Relaxed structures: R-3m PdCoO2(01-12) on R-3m PtCoO2(01-12)

1 cell of PdCoO2(01-12) on 1 of PtCoO2(01-12), with [2-1-10] along [2-1-10]; the film is strained by +0.4% and −0.1% in the plane and +0.0% along its normal. The learned potential PET-MAD placed the film on the substrate, for up to three pairs of terminations. DFT then relaxed up to 6 Å on each side of the interface, with the rest of the substrate held and the rest of the film rigid, and the same atoms of each slab alone.

The interface (10 Co, 20 O, 5 Pd and 5 Pt atoms), relaxed in r2SCAN+rVV10:
40
Lattice="2.8154 0 0 0 6.1582 0 0 0 35.84" pbc="T T F"
O 1.41 2.413 6.881
Pt 1.409 0.534 7.436
Co 0.003 3.49 7.392
O 1.41 4.723 7.848
O 0.001 3.092 9.197
Pt 2.814 1.155 9.74
Co 1.408 4.237 9.696
O 0.001 5.376 10.234
O 1.409 3.728 11.524
Pt 1.408 1.792 12.046
Co 0 4.871 12.046
O 1.407 6.022 12.568
O 2.815 4.372 13.866
Pt 0 2.441 14.377
Co 1.407 5.523 14.391
O 2.815 0.515 14.907
O 1.407 5.027 16.211
Co 2.815 0.022 16.739
Pt 1.407 3.095 16.714
O 1.407 1.175 17.25
O 2.815 5.696 18.553
Co 1.407 0.683 19.083
Pd 2.815 3.756 19.062
O 2.814 1.827 19.6
O 1.407 0.196 20.9
Co 2.814 1.345 21.424
Pd 1.407 4.421 21.412
O 1.407 2.494 21.94
O 2.814 0.865 23.248
Co 1.407 2.015 23.768
Pd 2.815 5.093 23.766
O 2.815 3.161 24.291
O 1.407 1.543 25.594
Co 2.814 2.684 26.126
Pd 1.408 5.769 26.094
O 1.407 3.833 26.622
O 2.814 2.243 27.99
Pd 2.815 0.254 28.398
Co 1.406 3.474 28.424
O 2.814 4.523 28.959

The slab of R-3m PtCoO2(01-12) alone (5 Co, 10 O and 5 Pt atoms), relaxed in r2SCAN+rVV10:
20
Lattice="2.8154 0 0 0 6.1582 0 0 0 24" pbc="T T F"
O 1.41 2.413 6.833
Co 0.003 3.49 7.345
Pt 1.409 0.534 7.389
O 1.41 4.723 7.8
O 0.001 3.092 9.149
Co 1.408 4.237 9.649
Pt 2.814 1.155 9.693
O 0.001 5.376 10.187
O 1.409 3.728 11.476
Pt 1.408 1.792 11.999
Co 0 4.871 11.999
O 1.407 6.021 12.523
O 0 4.366 13.821
Pt 0.001 2.437 14.326
Co 1.408 5.516 14.362
O 0 0.513 14.855
O 1.408 5.047 16.197
Pt 1.408 3.071 16.631
Co 0 0.118 16.67
O 1.408 1.187 17.191

The strained slab of R-3m PdCoO2(01-12) alone (5 Co, 10 O and 5 Pd atoms), relaxed in r2SCAN+rVV10:
20
Lattice="2.8154 0 0 0 6.1582 0 0 0 24" pbc="T T F"
O 2.814 5.689 6.814
Co 1.406 0.587 7.345
Pd 2.814 3.798 7.362
O 2.814 1.814 7.798
O 1.406 0.22 9.15
Co 2.814 1.372 9.643
Pd 1.406 4.448 9.668
O 1.406 2.52 10.172
O 2.813 0.894 11.482
Co 1.406 2.043 12.001
Pd 2.814 5.12 11.999
O 2.814 3.189 12.525
O 1.406 1.57 13.827
Pd 1.407 5.797 14.327
Co 2.813 2.712 14.36
O 1.406 3.861 14.855
O 2.813 2.271 16.223
Pd 2.814 0.282 16.631
Co 1.405 3.502 16.658
O 2.813 4.551 17.192
